Relaxed structures: HfTiNi

In HfTiNi, a fraction x of the Ni atoms was replaced by Pd. Every composition used one cell of 12 atoms with 4 of these sites, and the atoms and the lattice relaxed.

HfTiNi (Pnma), relaxed in PBEsol:
{"group": "Pnma", "cell": {"a": 6.322, "b": 4.141, "c": 7.368}, "sites": [["Hf", "4c", 0.0162, 0.25, 0.8241], ["Ni", "4c", 0.2241, 0.75, 0.5969], ["Ti", "4c", 0.1522, 0.25, 0.4204]]}

Hf4Ti4Ni3Pd (Pm), relaxed in PBEsol:
{"group": "Pm", "cell": {"a": 6.387, "b": 4.183, "c": 7.431, "beta": 90.21}, "sites": [["Hf", "1a", 0.4807, 0, 0.6803], ["Hf", "1a", 0.9844, 0, 0.8278], ["Hf", "1b", 0.0205, 0.5, 0.1719], ["Hf", "1b", 0.5089, 0.5, 0.3196], ["Ni", "1a", 0.2264, 0, 0.4038], ["Ni", "1a", 0.7198, 0, 0.0956], ["Ni", "1b", 0.2764, 0.5, 0.9017], ["Pd", "1b", 0.7724, 0.5, 0.6012], ["Ti", "1a", 0.3445, 0, 0.0789], ["Ti", "1a", 0.8549, 0, 0.405], ["Ti", "1b", 0.164, 0.5, 0.5791], ["Ti", "1b", 0.647, 0.5, 0.9351]]}

Hf4Ti4Ni3Pd (Pm), relaxed in r2SCAN+rVV10:
{"group": "Pm", "cell": {"a": 6.399, "b": 4.233, "c": 7.424, "beta": 90.21}, "sites": [["Hf", "1a", 0.4796, 0, 0.6797], ["Hf", "1a", 0.9823, 0, 0.8281], ["Hf", "1b", 0.0222, 0.5, 0.171], ["Hf", "1b", 0.511, 0.5, 0.3203], ["Ni", "1a", 0.2265, 0, 0.4051], ["Ni", "1a", 0.7197, 0, 0.0935], ["Ni", "1b", 0.2756, 0.5, 0.9038], ["Pd", "1b", 0.7724, 0.5, 0.6001], ["Ti", "1a", 0.3449, 0, 0.081], ["Ti", "1a", 0.8554, 0, 0.4033], ["Ti", "1b", 0.1641, 0.5, 0.5804], ["Ti", "1b", 0.6463, 0.5, 0.9337]]}

Hf2Ti2NiPd (Pmn21), relaxed in PBEsol:
{"group": "Pmn2_1", "cell": {"a": 4.235, "b": 6.417, "c": 7.511}, "sites": [["Hf", "2a", 0, 0.2706, 0.6767], ["Hf", "2a", 0, 0.7567, 0.8204], ["Ni", "2a", 0, 0.5225, 0.4037], ["Pd", "2a", 0, 0.0247, 0.0992], ["Ti", "2a", 0, 0.4193, 0.0785], ["Ti", "2a", 0, 0.8883, 0.4214]]}

Hf2Ti2NiPd (Pmn21), relaxed in r2SCAN+rVV10:
{"group": "Pmn2_1", "cell": {"a": 4.285, "b": 6.418, "c": 7.519}, "sites": [["Hf", "2a", 0, 0.2714, 0.6761], ["Hf", "2a", 0, 0.7582, 0.8205], ["Ni", "2a", 0, 0.5219, 0.4053], ["Pd", "2a", 0, 0.0244, 0.0978], ["Ti", "2a", 0, 0.4192, 0.08], ["Ti", "2a", 0, 0.8883, 0.4204]]}

Hf4Ti4NiPd3 (Pm), relaxed in PBEsol:
{"group": "Pm", "cell": {"a": 6.403, "b": 4.294, "c": 7.613, "beta": 90.1}, "sites": [["Hf", "1a", 0.4888, 0, 0.6775], ["Hf", "1a", 0.9875, 0, 0.8159], ["Hf", "1b", 0.0088, 0.5, 0.1848], ["Hf", "1b", 0.5181, 0.5, 0.3263], ["Ni", "1b", 0.7754, 0.5, 0.594], ["Pd", "1a", 0.2258, 0, 0.3987], ["Pd", "1a", 0.7334, 0, 0.1002], ["Pd", "1b", 0.2711, 0.5, 0.9043], ["Ti", "1a", 0.3469, 0, 0.0777], ["Ti", "1a", 0.8348, 0, 0.4364], ["Ti", "1b", 0.1438, 0.5, 0.5789], ["Ti", "1b", 0.6656, 0.5, 0.9053]]}

Hf4Ti4NiPd3 (Pm), relaxed in r2SCAN+rVV10:
{"group": "Pm", "cell": {"a": 6.413, "b": 4.339, "c": 7.623, "beta": 90.2}, "sites": [["Hf", "1a", 0.4876, 0, 0.6769], ["Hf", "1a", 0.9862, 0, 0.8168], ["Hf", "1b", 0.0096, 0.5, 0.1846], ["Hf", "1b", 0.5191, 0.5, 0.3268], ["Ni", "1b", 0.7758, 0.5, 0.5926], ["Pd", "1a", 0.2263, 0, 0.3997], ["Pd", "1a", 0.7337, 0, 0.0992], ["Pd", "1b", 0.2711, 0.5, 0.9052], ["Ti", "1a", 0.3466, 0, 0.0785], ["Ti", "1a", 0.8351, 0, 0.4354], ["Ti", "1b", 0.1438, 0.5, 0.58], ["Ti", "1b", 0.6651, 0.5, 0.9044]]}

HfTiPd (Pnma), relaxed in PBEsol:
{"group": "Pnma", "cell": {"a": 6.354, "b": 4.364, "c": 7.731}, "sites": [["Hf", "4c", 0.01, 0.25, 0.8153], ["Pd", "4c", 0.2329, 0.75, 0.5967], ["Ti", "4c", 0.1609, 0.25, 0.422]]}

HfTiPd (Pnma), relaxed in r2SCAN+rVV10:
{"group": "Pnma", "cell": {"a": 6.374, "b": 4.405, "c": 7.741}, "sites": [["Hf", "4c", 0.0106, 0.25, 0.8161], ["Pd", "4c", 0.2323, 0.75, 0.5957], ["Ti", "4c", 0.1609, 0.25, 0.4212]]}
